Relaxed structures from a DFT study of the reaction Si-H + H2O → Si-OH + H2 of one molecule with one Si-H bond in hydrogenated amorphous silicon carbide (SiC:H) with 42% H (modelled as Si40C44H60)

They can include metastable forms, forms that only their symmetry keeps from distorting, and reference structures, such as a clean host or a free molecule. Many lattices were held, and may come from another functional. Learned potentials proposed many of the starting structures, and made any amorphous part.

A cell of the film after the reaction, with the volatile product taken out (44 C, 60 H, 1 O and 40 Si atoms), relaxed in r2SCAN+rVV10:
145
Lattice="10.943 0.0954 0.0464 0.0958 11.2304 -0.11 0.0471 -0.1086 11.5707" pbc="T T T"
Si 9.648 3.044 0.046
H 0.78 7.226 -0.003
C 7.924 3.897 0.077
Si 8.429 5.69 0.058
H 7.195 7.832 0.123
H 7.928 10.814 0.116
C 6.918 6.774 0.234
H 5.638 10.937 0.261
Si 4.089 4.294 0.375
H 10.097 9.637 0.446
O 3.12 0.96 0.509
H 2.822 1.878 0.491
C 10.899 10.37 0.589
Si 1.613 9.423 0.74
Si 3.099 6.798 0.845
C 1.411 7.574 0.818
H 2.835 3.76 1.016
H 10.646 5.835 1.067
C 4.513 7.988 1.18
C 7.017 1.732 1.527
C 9.635 5.835 1.487
H 10.669 10.953 1.491
H 6.048 1.218 1.604
Si 6.964 3.646 1.698
C 5.383 4.756 1.688
Si 5.86 6.685 1.744
H 0.377 2.772 1.817
C 10.222 2.898 1.831
H 0.924 7.282 1.751
H 3.022 5.849 1.994
H 9.504 6.809 1.956
H 2.756 11.028 2.201
H 9.863 1.998 2.347
C 2.458 9.982 2.302
H 7.594 1.336 2.378
H 4.893 4.459 2.623
Si 9.603 4.44 2.735
Si 3.906 8.881 2.69
H 10.218 8.464 2.755
H 7.706 7.592 3.024
H 1.755 9.913 3.141
C 7.834 4.172 3.316
H 4.676 1.041 3.43
C 6.759 7.149 3.38
H 3.323 7.705 3.438
C 10.426 8.128 3.775
H 9.387 0.108 3.86
H 10.538 4.727 3.863
H 10.181 7.071 3.872
H 0.568 8.124 3.885
C 5.034 9.62 3.936
H 7.864 3.273 3.96
H 4.678 5.528 4.008
H 0.217 10.823 4.002
H 2.193 1.344 4.157
H 5.383 2.702 4.317
H 7.566 0.363 4.428
Si 7.074 5.594 4.367
Si 5.137 0.158 4.529
C 10.169 10.966 4.519
Si 6.259 8.458 4.697
C 5.249 5.313 4.921
Si 9.653 9.25 5.03
H 2.707 3.626 5.085
C 6.828 0.562 5.213
H 9.304 5.744 5.25
H 2.519 8.96 5.318
H 2.961 6.578 5.402
H 6.904 1.622 5.459
Si 5.03 3.564 5.463
C 7.825 9.08 5.526
Si 3.924 9.44 5.483
Si 2.55 1.335 5.607
H 9.868 2.237 5.645
C 8.346 5.896 5.768
C 3.878 0.069 5.948
H 1.034 5.702 5.856
C 3.192 3.12 5.95
Si 10.198 0.861 6.11
H 0.336 4.11 6.119
Si 4.273 6.418 6.094
H 1.368 10.787 6.145
C 5.055 8.096 6.245
Si 7.457 10.689 6.537
C 1.092 0.61 6.555
C 0.867 4.931 6.617
Si 8.462 7.666 6.646
H 0.153 7.955 6.732
C 10.155 8.606 6.732
C 6.315 3.599 6.83
Si 7.988 4.495 7.066
H 6.542 2.593 7.192
Si 2.476 4.268 7.324
H 0.202 5.338 7.387
C 8.993 0.225 7.477
H 10.052 3.033 7.461
Si 4.561 0.333 7.639
H 5.338 1.567 7.551
C 3.87 5.505 7.686
C 6.025 10.334 7.843
C 9.142 3.233 8.037
H 1.451 7.071 7.99
Si 5.786 8.435 7.969
H 2.871 9.387 8.092
Si 9.973 9.924 8.115
Si 5.188 4.251 8.194
C 7.516 7.708 8.275
Si 1.412 0.59 8.388
Si 7.785 5.913 8.82
Si 8.716 1.556 8.883
H 0.563 1.699 8.864
H 9.519 3.845 8.864
C 3.262 0.808 8.997
C 1.743 7.261 9.028
C 0.559 10.358 9.041
C 2.209 3.631 9.085
Si 3.463 6.514 9.236
Si 1.933 9.105 9.248
Si 3.801 2.656 9.346
H 1.285 3.094 9.268
Si 8.241 9.096 9.438
C 6.336 4.882 9.504
C 4.898 7.718 9.511
Si 6.591 10.843 9.534
H 2.153 4.535 9.7
H 0.999 6.776 9.664
C 7.072 1.425 9.808
H 10.063 5.297 9.756
C 9.252 5.99 9.987
H 9.673 6.999 9.972
Si 6.6 3.229 10.409
Si 5.63 6.254 10.516
C 9.559 1.347 10.649
Si 3.5 -0.022 10.707
Si 10.962 0.158 10.804
H 8.687 8.592 10.761
C 2.769 9.551 10.824
C 4.839 2.833 10.936
C 5.321 10.497 10.852
H 1.211 0.918 10.976
H 10.69 3.846 10.992
C 3.838 5.736 10.959
Si 4.512 8.809 11.029
Si 7.899 0.927 11.477
H 4.871 1.942 11.56

A cell of the film with the gas or its products, at a minimum along the reaction's path (44 C, 62 H, 1 O and 40 Si atoms), relaxed in r2SCAN+rVV10:
147
Lattice="11.4474 0.0899 0.2457 0.0923 10.924 -0.1013 0.2457 -0.1011 11.2469" pbc="T T T"
C 1.906 2.431 0.128
Si 3.059 0.964 0.373
H 2.876 9.453 0.418
C 2.2 10.32 0.447
H 6.138 0.827 0.511
C 3.407 5.304 0.504
O 6.143 9.062 0.463
H 6.058 0.112 0.712
C 8.685 8.003 0.947
C 10.6 1.963 1.02
H 7.395 2.661 1.031
C 9.516 4.954 0.996
Si 5.173 5.755 1.024
Si 10.533 8.584 0.974
H 10.523 5.345 1.195
H 4.827 7.126 1.403
H 11.355 7.415 1.397
Si 9.566 0.459 1.517
H 2.907 5.277 1.486
H 5.107 1.678 1.7
Si 0.738 2.429 1.666
H 5.438 3.534 1.83
C 4.094 1.338 1.883
H 9.062 4.755 1.981
Si 1.24 10.301 2.038
C 10.834 10.029 2.145
H 7.226 9.952 2.192
H 0.686 3.773 2.304
C 5.637 4.484 2.343
H 2.151 8.038 2.346
H 7.296 1.042 2.408
H 3.587 2.14 2.418
H 4.174 0.467 2.545
H 6.723 4.501 2.506
H 5.581 8.043 2.577
Si 7.801 8.683 2.647
C 8.306 1.08 2.825
H 6.571 6.627 2.767
C 1.225 1.091 2.895
H 8.568 2.14 2.933
C 2.21 8.96 2.941
H 3.262 9.275 2.917
C 6.374 7.614 3.189
H 2.187 1.296 3.362
H 10.814 7.837 3.542
H 8.662 6.111 3.618
H 0.513 1.123 3.72
H 3.387 4.99 3.724
Si 10.528 9.253 3.852
H 4.498 1.915 4.041
Si 4.75 4.432 3.987
H 1.974 8.708 3.971
H 7.911 3.462 4.052
H 10.643 4.314 4.122
H 0.854 6.786 4.084
C 8.729 9.322 4.198
H 5.177 9.831 4.515
Si 8.322 0.358 4.572
H 10.565 1.47 4.6
C 8.781 6.199 4.706
C 4.612 2.71 4.773
Si 5.614 7.298 4.873
H 4.208 7.798 4.917
C 0.453 6.459 5.043
C 7.739 3.452 5.133
Si 10.476 5.376 5.166
H 0.982 9.907 5.181
C 5.611 5.496 5.263
C 9.851 1.307 5.408
H 2.03 2.059 5.451
Si 8.469 7.898 5.455
C 11.404 9.619 5.533
Si 7.438 5.213 5.581
H 1.229 5.888 5.556
Si 6.208 2.46 5.68
H 2.709 5.058 5.738
C 6.786 0.663 5.755
Si 5.91 9.933 5.813
Si 3.234 2.649 6.097
Si 9.236 2.953 6.136
C 6.705 8.156 6.12
H 8.228 9.889 6.282
Si 11.391 7.952 6.449
Si 10.436 10.884 6.531
C 3.09 4.444 6.556
C 10.289 4.491 6.819
Si 4.847 4.929 6.907
C 9.613 7.673 6.969
C 8.775 10.333 7.1
H 0.882 2.691 7.303
H 4.315 8.852 7.25
C 4.847 9.806 7.316
C 5.792 3.318 7.353
H 2.477 4.611 7.441
H 4.104 10.582 7.448
Si 7.576 0.847 7.465
C 7.652 5.609 7.459
H 1.711 6.828 7.509
C 8.499 2.459 7.696
C 0.994 7.627 7.736
C 3.443 1.805 7.815
Si 9.405 5.979 7.785
Si 6.613 7.196 7.824
H 2.933 0.845 7.909
H 1.597 8.522 7.942
H 4.05 6.993 8.002
Si 11.485 3.847 8.134
C 4.943 6.369 8.136
Si 7.342 3.892 8.165
Si 8.919 8.904 8.197
H 0.436 0.555 8.254
H 0.874 4.892 8.328
C 10.846 0.325 8.391
H 2.795 2.484 8.395
Si 5.134 2.126 8.647
Si 9.715 1.762 8.895
Si 5.926 9.889 8.852
C 6.485 0.724 8.989
H 2.157 10.063 8.984
C 7.301 8.536 9.091
H 4.888 5.982 9.162
H 2.736 4.199 9.451
C 9.951 6.255 9.637
Si 11.615 7.326 9.637
C 10.863 2.969 9.741
Si 10.23 10.004 9.656
H 10.443 5.296 9.878
H 4.913 9.581 9.912
Si 7.993 1.073 10.247
H 1.127 6.383 10.156
Si 1.345 10.21 10.226
C 5.069 3.04 10.3
H 6.614 6.314 10.259
H 4.119 0.646 10.405
Si 6.812 3.895 10.387
Si 0.571 1.663 10.496
C 11.473 8.964 10.542
Si 3.333 3.702 10.716
H 5.252 2.246 11.032
Si 7.891 8.953 10.989
C 8.952 10.572 11.018
C 6.927 5.651 11.079
H 5.649 8.948 11.079
C 7.983 2.685 11.24
H 3.215 6.072 11.241
Si 8.805 6.196 11.333
Si 9.831 3.196 11.38

A cell of the film after the reaction, with the volatile product taken out (44 C, 60 H, 1 O and 40 Si atoms), relaxed in r2SCAN+rVV10:
145
Lattice="11.4474 0.0899 0.2457 0.0923 10.924 -0.1013 0.2457 -0.1011 11.2469" pbc="T T T"
C 1.941 2.413 0.182
Si 9.575 3.314 0.176
Si 3.085 0.907 0.287
H 2.842 9.407 0.404
C 2.191 10.293 0.436
C 3.395 5.327 0.503
O 6.126 9.33 0.487
C 9.488 4.98 1.024
Si 5.161 5.786 1.009
C 8.642 8.033 0.968
Si 10.499 8.608 1
H 5.432 0.709 1.079
C 10.609 1.992 1.07
H 7.355 2.677 1.056
H 10.494 5.372 1.231
H 4.845 7.18 1.347
H 11.306 7.428 1.421
C 4.477 0.97 1.546
H 2.893 5.316 1.483
Si 9.57 0.487 1.552
Si 0.771 2.431 1.708
H 5.431 3.571 1.81
H 4.573 1.949 2.017
H 9.028 4.783 2.006
Si 1.256 10.303 2.044
H 7.213 9.979 2.241
C 10.836 10.052 2.174
H 4.316 0.229 2.338
H 0.722 3.773 2.349
C 5.621 4.518 2.335
H 7.288 1.045 2.418
H 2.103 8.014 2.371
H 6.707 4.533 2.502
H 5.556 8.072 2.594
Si 7.783 8.704 2.677
C 8.295 1.094 2.845
H 6.547 6.651 2.777
C 1.346 1.093 2.891
C 2.198 8.944 2.947
H 3.259 9.228 2.906
H 8.545 2.156 2.956
H 2.398 1.292 3.135
C 6.349 7.636 3.203
H 8.657 6.131 3.639
H 10.818 7.855 3.564
H 3.375 5.024 3.726
H 0.812 1.159 3.842
Si 10.526 9.269 3.879
H 4.457 1.937 3.985
Si 4.735 4.456 3.98
H 1.968 8.719 3.986
H 7.908 3.483 4.062
H 10.632 4.328 4.145
H 0.843 6.802 4.119
C 8.725 9.331 4.223
H 5.167 9.842 4.527
Si 8.319 0.368 4.589
H 10.593 1.452 4.62
C 4.593 2.719 4.737
C 8.771 6.213 4.729
Si 5.597 7.312 4.89
H 4.19 7.808 4.945
C 7.729 3.462 5.143
C 0.438 6.472 5.075
Si 10.465 5.388 5.192
H 0.974 9.913 5.22
C 5.6 5.506 5.266
C 9.859 1.315 5.419
H 2.005 2.087 5.434
Si 8.459 7.911 5.48
Si 7.425 5.224 5.594
H 1.211 5.9 5.591
C 11.394 9.629 5.567
Si 6.189 2.466 5.668
H 2.698 5.083 5.734
C 6.776 0.674 5.77
Si 5.896 9.945 5.826
Si 3.217 2.666 6.072
Si 9.228 2.96 6.146
C 6.691 8.168 6.137
H 8.212 9.901 6.301
C 3.075 4.458 6.545
Si 11.373 7.963 6.483
Si 10.42 10.895 6.559
C 10.273 4.502 6.845
Si 4.831 4.938 6.907
C 9.593 7.686 7
C 8.755 10.344 7.122
H 0.861 2.697 7.33
C 5.772 3.324 7.348
H 4.299 8.866 7.258
C 4.829 9.821 7.325
H 2.459 4.611 7.43
Si 7.556 0.859 7.487
C 7.631 5.619 7.475
H 1.682 6.82 7.542
H 4.082 10.595 7.454
C 8.486 2.468 7.709
C 3.425 1.822 7.79
Si 9.384 5.99 7.809
Si 6.592 7.209 7.842
C 0.974 7.626 7.77
H 2.91 0.865 7.882
H 4.028 7 8.004
H 1.588 8.514 7.976
C 4.921 6.377 8.14
Si 7.32 3.896 8.169
Si 11.468 3.855 8.162
Si 8.89 8.919 8.227
H 0.41 0.574 8.289
C 10.822 0.341 8.421
H 2.778 2.502 8.37
H 0.862 4.896 8.354
Si 5.106 2.136 8.646
Si 9.695 1.779 8.921
Si 5.893 9.899 8.871
C 6.457 0.735 9.016
H 2.101 10.066 8.98
C 7.268 8.555 9.123
H 4.861 5.987 9.166
H 2.706 4.18 9.48
C 9.927 6.266 9.661
Si 11.588 7.333 9.667
Si 10.203 10.022 9.68
C 10.851 2.976 9.78
H 10.414 5.305 9.904
H 4.859 9.572 9.906
H 3.915 0.65 10.181
H 6.608 6.322 10.245
H 1.096 6.394 10.196
Si 1.315 10.206 10.238
Si 7.966 1.097 10.276
C 5.053 3.042 10.306
Si 6.797 3.899 10.394
Si 0.572 1.67 10.541
C 11.436 8.974 10.565
Si 3.327 3.7 10.742
H 5.249 2.239 11.028
Si 7.858 9.025 11.029
C 6.913 5.662 11.07
H 5.621 9.109 11.127
C 8.947 10.609 11.052
H 3.2 6.08 11.219
C 7.964 2.701 11.272
Si 8.779 6.22 11.348

A cell of the film with the gas or its products, at a minimum along the reaction's path (44 C, 62 H, 1 O and 40 Si atoms), relaxed in r2SCAN+rVV10:
147
Lattice="10.943 0.0954 0.0464 0.0958 11.2304 -0.11 0.0471 -0.1086 11.5707" pbc="T T T"
H 4.67 2.09 0.032
Si 9.556 3.128 0.043
H 0.674 7.289 0.025
H 7.849 10.888 0.046
C 7.825 3.972 0.077
Si 8.321 5.766 0.065
H 7.077 7.904 0.137
H 2.998 1.074 0.205
C 6.807 6.844 0.246
H 5.527 11.019 0.268
Si 3.961 4.34 0.403
H 9.981 9.669 0.398
C 10.769 10.411 0.573
Si 1.498 9.492 0.722
C 1.312 7.645 0.838
Si 2.996 6.862 0.864
H 2.725 3.827 1.07
H 10.533 5.93 1.085
C 4.407 8.057 1.19
C 6.987 1.792 1.518
C 9.52 5.916 1.5
H 10.518 10.97 1.484
H 6.055 1.23 1.644
Si 6.879 3.706 1.699
C 5.284 4.808 1.696
H 0.297 2.888 1.797
C 10.14 2.986 1.825
Si 5.753 6.745 1.756
H 0.828 7.366 1.777
H 2.927 5.924 2.022
H 9.374 6.886 1.975
H 2.776 11.142 2.039
H 7.804 9.919 2.059
C 2.39 10.133 2.223
H 9.809 2.076 2.34
H 7.114 9.975 2.341
H 7.611 1.433 2.353
H 4.803 4.527 2.642
Si 9.502 4.514 2.74
Si 3.776 8.971 2.675
H 10.108 8.522 2.761
H 7.593 7.636 3.047
H 1.712 10.207 3.081
O 4.495 1.008 3.168
H 4.478 1.973 3.212
C 7.735 4.232 3.326
C 6.644 7.197 3.398
H 3.108 7.831 3.406
C 10.333 8.203 3.783
H 9.253 0.171 3.865
H 10.435 4.805 3.869
H 10.134 7.137 3.89
H 0.471 8.248 3.887
C 4.91 9.66 3.946
H 7.775 3.33 3.965
H 4.564 5.58 4.029
H 11.028 10.982 4.04
H 2.029 1.437 4.171
H 7.436 0.433 4.42
H 5.329 2.798 4.365
Si 6.966 5.647 4.381
Si 5.011 0.189 4.511
C 10.041 11.03 4.518
Si 6.14 8.506 4.712
C 5.138 5.374 4.942
Si 9.534 9.313 5.034
H 2.603 3.698 5.1
C 6.692 0.616 5.204
H 9.193 5.806 5.264
H 2.394 9.018 5.33
H 2.853 6.638 5.411
H 6.762 1.674 5.462
Si 4.919 3.639 5.508
C 7.707 9.138 5.533
Si 3.798 9.495 5.493
Si 2.422 1.399 5.608
H 9.75 2.302 5.639
C 8.235 5.959 5.782
C 3.758 0.132 5.929
H 0.934 5.765 5.867
C 3.083 3.179 5.961
Si 10.078 0.926 6.106
H 0.233 4.171 6.115
Si 4.16 6.479 6.114
H 1.244 10.851 6.143
C 4.939 8.157 6.26
Si 7.335 10.75 6.536
C 0.969 0.673 6.556
C 0.759 4.989 6.622
Si 8.347 7.73 6.656
C 10.039 8.673 6.739
H 10.981 8.119 6.783
C 6.207 3.664 6.86
Si 7.879 4.564 7.083
H 6.437 2.657 7.218
Si 2.364 4.327 7.34
H 9.944 3.102 7.443
H 0.088 5.391 7.389
C 8.875 0.294 7.474
H 5.223 1.631 7.524
Si 4.447 0.398 7.618
C 3.756 5.563 7.704
C 5.909 10.402 7.845
C 9.044 3.305 8.032
H 1.327 7.11 8.01
Si 5.67 8.5 7.981
H 2.751 9.434 8.075
Si 9.858 9.995 8.119
Si 5.071 4.309 8.226
C 7.399 7.772 8.284
Si 1.303 0.651 8.383
Si 7.666 5.978 8.837
Si 8.615 1.632 8.879
H 0.466 1.76 8.875
H 9.434 3.914 8.855
C 3.154 0.865 8.964
C 1.626 7.317 9.042
C 0.452 10.423 9.04
C 2.095 3.688 9.098
Si 1.821 9.163 9.239
H 1.167 3.157 9.286
Si 3.349 6.573 9.256
Si 3.679 2.706 9.373
Si 8.125 9.164 9.441
C 6.22 4.941 9.53
C 4.785 7.779 9.524
Si 6.485 10.914 9.537
H 2.045 4.592 9.715
H 0.886 6.843 9.692
C 6.974 1.498 9.808
H 9.949 5.371 9.762
C 9.141 6.066 9.993
H 9.56 7.075 9.968
Si 6.482 3.282 10.431
Si 5.515 6.316 10.535
C 9.481 1.432 10.635
Si 3.392 0.045 10.671
Si 10.869 0.225 10.809
H 8.565 8.661 10.765
C 2.658 9.614 10.812
C 5.217 10.566 10.86
H 1.144 0.947 11.038
C 4.714 2.872 10.967
H 10.586 3.942 10.989
C 3.727 5.792 10.98
Si 4.403 8.879 11.036
Si 7.828 1.004 11.459

A cell of the film after the reaction, with the volatile product taken out (44 C, 60 H, 1 O and 40 Si atoms), relaxed in r2SCAN+rVV10:
145
Lattice="10.943 0.0954 0.0464 0.0958 11.2304 -0.11 0.0471 -0.1086 11.5707" pbc="T T T"
H 4.661 2.09 0.031
Si 9.548 3.121 0.045
H 0.67 7.29 0.023
C 7.82 3.969 0.079
Si 8.317 5.763 0.064
H 7.075 7.902 0.131
H 7.836 10.878 0.104
H 2.991 1.073 0.204
C 6.804 6.843 0.243
H 5.519 11.017 0.267
Si 3.957 4.342 0.402
H 9.977 9.668 0.407
C 10.768 10.408 0.575
Si 1.496 9.491 0.721
C 1.308 7.644 0.837
Si 2.992 6.862 0.862
H 2.72 3.829 1.069
H 10.533 5.925 1.077
C 4.402 8.056 1.186
C 6.975 1.795 1.525
C 9.521 5.914 1.495
H 10.521 10.97 1.485
H 6.038 1.24 1.643
Si 6.873 3.709 1.701
C 5.279 4.811 1.696
H 0.292 2.882 1.797
C 10.135 2.984 1.827
Si 5.749 6.749 1.752
H 0.823 7.364 1.775
H 2.922 5.923 2.019
H 9.378 6.885 1.969
H 2.775 11.142 2.033
C 2.39 10.133 2.22
H 9.803 2.076 2.345
H 7.59 1.429 2.364
H 4.797 4.531 2.641
Si 9.502 4.515 2.738
Si 3.775 8.972 2.673
H 10.095 8.533 2.758
H 7.588 7.661 3.035
H 1.712 10.211 3.079
O 4.486 1.016 3.171
H 4.467 1.981 3.228
C 7.734 4.239 3.325
C 6.644 7.209 3.391
H 3.101 7.835 3.404
C 10.324 8.209 3.778
H 9.255 0.175 3.865
H 10.435 4.807 3.867
H 10.122 7.143 3.882
H 0.464 8.25 3.876
C 4.905 9.663 3.944
H 7.771 3.339 3.967
H 4.565 5.588 4.025
H 11.03 10.986 4.047
H 2.022 1.434 4.171
H 7.431 0.434 4.421
H 5.331 2.808 4.356
Si 6.969 5.657 4.376
Si 5.007 0.19 4.508
C 10.041 11.034 4.522
Si 6.137 8.512 4.709
C 5.141 5.382 4.937
Si 9.533 9.316 5.035
H 2.601 3.7 5.093
C 6.687 0.619 5.204
H 9.194 5.809 5.266
H 2.389 9.021 5.329
H 2.852 6.638 5.408
H 6.758 1.677 5.461
Si 4.92 3.645 5.501
C 7.704 9.142 5.531
Si 3.794 9.498 5.491
Si 2.42 1.401 5.607
H 9.743 2.306 5.643
C 8.234 5.962 5.78
C 3.755 0.134 5.929
H 0.928 5.763 5.861
C 3.084 3.183 5.953
Si 10.073 0.93 6.11
H 0.231 4.168 6.113
Si 4.159 6.482 6.11
H 1.24 10.857 6.146
C 4.936 8.16 6.258
Si 7.331 10.752 6.536
C 0.965 0.68 6.559
C 0.757 4.988 6.618
Si 8.345 7.732 6.655
C 10.035 8.674 6.739
H 10.978 8.12 6.784
C 6.204 3.666 6.856
Si 7.876 4.565 7.082
H 6.433 2.658 7.211
Si 2.364 4.328 7.333
H 0.087 5.39 7.386
C 8.87 0.296 7.476
H 5.222 1.631 7.528
H 9.938 3.099 7.454
Si 4.443 0.399 7.619
C 3.755 5.564 7.7
C 5.905 10.401 7.846
C 9.036 3.303 8.04
H 1.323 7.11 8.007
Si 5.667 8.5 7.98
H 2.747 9.435 8.073
Si 9.854 9.996 8.119
Si 5.069 4.309 8.223
C 7.396 7.773 8.283
Si 1.298 0.653 8.385
Si 7.664 5.978 8.836
Si 8.609 1.628 8.886
H 0.46 1.759 8.883
H 9.424 3.914 8.863
C 3.149 0.866 8.964
C 1.623 7.316 9.039
C 0.448 10.423 9.04
C 2.091 3.689 9.092
Si 1.816 9.163 9.236
H 1.163 3.16 9.277
Si 3.345 6.573 9.253
Si 3.674 2.707 9.371
Si 8.122 9.164 9.441
C 6.217 4.938 9.528
C 4.781 7.778 9.521
Si 6.478 10.912 9.538
H 2.041 4.594 9.708
H 0.883 6.842 9.688
C 6.969 1.491 9.818
H 9.946 5.369 9.761
C 9.137 6.064 9.992
H 9.557 7.073 9.97
Si 6.476 3.28 10.433
Si 5.511 6.315 10.533
C 9.471 1.42 10.644
Si 3.386 0.044 10.67
Si 10.864 0.221 10.812
H 8.564 8.66 10.764
C 2.653 9.612 10.81
C 5.209 10.565 10.858
H 1.137 0.947 11.039
C 4.707 2.873 10.967
H 10.58 3.929 10.986
C 3.723 5.792 10.977
Si 4.398 8.878 11.033
Si 7.819 0.992 11.474
